Relaxed structures from a DFT study of atomic C adsorbed on Cu(111)

They can include metastable forms and reference structures, such as a clean host or a free molecule. Learned potentials proposed many of the starting structures, and made any amorphous part.

A slab (CCu64), relaxed in rev-vdW-DF2 with the first 32 atoms held:
65
Lattice="10.2041 0 0 -5.102 8.837 0 0 0 20" pbc="T T F"
Cu 1.276 0.736 6
Cu 3.826 0.736 6
Cu 6.378 0.736 6
Cu 8.929 0.736 6
Cu 0 2.946 6
Cu 2.551 2.946 6
Cu 5.102 2.946 6
Cu 7.653 2.946 6
Cu -1.276 5.155 6
Cu 1.275 5.155 6
Cu 3.826 5.155 6
Cu 6.378 5.155 6
Cu -2.551 7.364 6
Cu 0 7.364 6
Cu 2.551 7.364 6
Cu 5.102 7.364 6
Cu 0 0 8.083
Cu 2.551 0 8.083
Cu 5.102 0 8.083
Cu 7.653 0 8.083
Cu -1.276 2.209 8.083
Cu 1.275 2.209 8.083
Cu 3.826 2.209 8.083
Cu 6.378 2.209 8.083
Cu -2.551 4.418 8.083
Cu 0 4.418 8.083
Cu 2.551 4.418 8.083
Cu 5.102 4.418 8.083
Cu -3.827 6.628 8.083
Cu -1.276 6.628 8.083
Cu 1.276 6.628 8.083
Cu 3.826 6.628 8.083
Cu -0.04 1.52 10.141
Cu 7.621 1.521 10.141
Cu -3.892 8.122 10.116
Cu 1.28 8.129 10.112
Cu 3.795 8.146 10.127
Cu 2.543 1.443 10.183
Cu 5.052 1.456 10.183
Cu -1.315 3.747 10.187
Cu 1.253 3.677 10.151
Cu 3.791 3.675 10.159
Cu 6.332 3.687 10.157
Cu -2.593 5.9 10.162
Cu -0.022 5.896 10.152
Cu 2.521 5.905 10.153
Cu 5.063 5.901 10.153
Cu -1.304 8.077 10.163
Cu 1.164 0.801 12.197
Cu 6.397 0.795 12.198
Cu 8.881 0.803 12.217
Cu 2.529 2.888 12.225
Cu 5.035 2.893 12.217
Cu -0.065 3.032 12.221
Cu 7.626 3.029 12.217
Cu 1.293 5.113 12.204
Cu 3.783 5.12 12.23
Cu 6.269 5.122 12.207
Cu -2.924 7.385 12.207
Cu 0.282 7.368 12.189
Cu 2.61 7.379 12.207
Cu 4.954 7.38 12.209
Cu 3.802 0.512 12.405
Cu -1.337 5.429 12.375
C -1.317 7.387 13.032

A slab (CCu64), relaxed in rev-vdW-DF2 with the first 32 atoms held:
65
Lattice="10.2041 0 0 -5.102 8.837 0 0 0 20" pbc="T T F"
Cu 1.276 0.736 6
Cu 3.826 0.736 6
Cu 6.378 0.736 6
Cu 8.929 0.736 6
Cu 0 2.946 6
Cu 2.551 2.946 6
Cu 5.102 2.946 6
Cu 7.653 2.946 6
Cu -1.276 5.155 6
Cu 1.275 5.155 6
Cu 3.826 5.155 6
Cu 6.378 5.155 6
Cu -2.551 7.364 6
Cu 0 7.364 6
Cu 2.551 7.364 6
Cu 5.102 7.364 6
Cu 0 0 8.083
Cu 2.551 0 8.083
Cu 5.102 0 8.083
Cu 7.653 0 8.083
Cu -1.276 2.209 8.083
Cu 1.275 2.209 8.083
Cu 3.826 2.209 8.083
Cu 6.378 2.209 8.083
Cu -2.551 4.418 8.083
Cu 0 4.418 8.083
Cu 2.551 4.418 8.083
Cu 5.102 4.418 8.083
Cu -3.827 6.628 8.083
Cu -1.276 6.628 8.083
Cu 1.276 6.628 8.083
Cu 3.826 6.628 8.083
Cu 5.075 1.5 10.148
Cu 7.623 1.486 10.143
Cu -1.302 3.701 10.143
Cu 1.239 3.701 10.143
Cu 6.357 3.694 10.143
Cu -2.588 5.901 10.148
Cu 3.792 8.123 10.143
Cu -0.017 1.483 10.153
Cu 2.529 1.494 10.157
Cu 3.795 3.703 10.153
Cu -0.035 5.923 10.156
Cu 2.514 5.913 10.152
Cu 5.069 5.908 10.153
Cu -3.856 8.11 10.157
Cu -1.318 8.125 10.168
Cu 1.231 8.115 10.156
Cu 1.253 0.75 12.226
Cu 6.367 0.785 12.206
Cu 8.898 0.758 12.21
Cu -0.035 2.961 12.21
Cu 2.493 3.018 12.213
Cu 5.074 3.025 12.198
Cu 7.623 2.963 12.202
Cu -1.323 5.14 12.206
Cu 6.295 5.139 12.198
Cu 1.233 5.179 12.212
Cu 3.765 5.19 12.226
Cu 2.509 7.389 12.212
Cu 5.01 7.378 12.213
Cu 3.83 0.946 12.28
Cu -2.731 7.257 12.28
Cu -0.011 7.37 12.294
C -1.439 8.195 13.16

A slab (CCu64), relaxed in rev-vdW-DF2 with the first 32 atoms held:
65
Lattice="10.2041 0 0 -5.102 8.837 0 0 0 20" pbc="T T F"
Cu 1.276 0.736 6
Cu 3.826 0.736 6
Cu 6.378 0.736 6
Cu 8.929 0.736 6
Cu 0 2.946 6
Cu 2.551 2.946 6
Cu 5.102 2.946 6
Cu 7.653 2.946 6
Cu -1.276 5.155 6
Cu 1.275 5.155 6
Cu 3.826 5.155 6
Cu 6.378 5.155 6
Cu -2.551 7.364 6
Cu 0 7.364 6
Cu 2.551 7.364 6
Cu 5.102 7.364 6
Cu 0 0 8.083
Cu 2.551 0 8.083
Cu 5.102 0 8.083
Cu 7.653 0 8.083
Cu -1.276 2.209 8.083
Cu 1.275 2.209 8.083
Cu 3.826 2.209 8.083
Cu 6.378 2.209 8.083
Cu -2.551 4.418 8.083
Cu 0 4.418 8.083
Cu 2.551 4.418 8.083
Cu 5.102 4.418 8.083
Cu -3.827 6.628 8.083
Cu -1.276 6.628 8.083
Cu 1.276 6.628 8.083
Cu 3.826 6.628 8.083
Cu -0.028 1.489 10.134
Cu 2.518 1.489 10.138
Cu 5.073 1.488 10.149
Cu 1.239 3.696 10.15
Cu 3.789 3.707 10.15
Cu 6.344 3.702 10.149
Cu -2.579 5.908 10.149
Cu 5.062 5.912 10.15
Cu -3.857 8.12 10.138
Cu 7.622 1.489 10.153
Cu -1.305 3.7 10.153
Cu -0.025 5.91 10.165
Cu 2.506 5.917 10.162
Cu -1.299 8.114 10.159
Cu 1.247 8.112 10.165
Cu 3.796 8.125 10.15
Cu 1.236 0.759 12.211
Cu 3.769 0.775 12.206
Cu 6.335 0.795 12.216
Cu 8.908 0.79 12.197
Cu -0.057 2.936 12.197
Cu 2.513 2.942 12.203
Cu 5.053 2.976 12.213
Cu 7.6 2.976 12.206
Cu -1.348 5.162 12.216
Cu 3.783 5.18 12.215
Cu 6.327 5.182 12.213
Cu -2.613 7.394 12.206
Cu 5.086 7.399 12.203
Cu 1.205 5.057 12.28
Cu -0.104 7.424 12.291
Cu 2.601 7.474 12.282
C 1.277 6.626 13.229
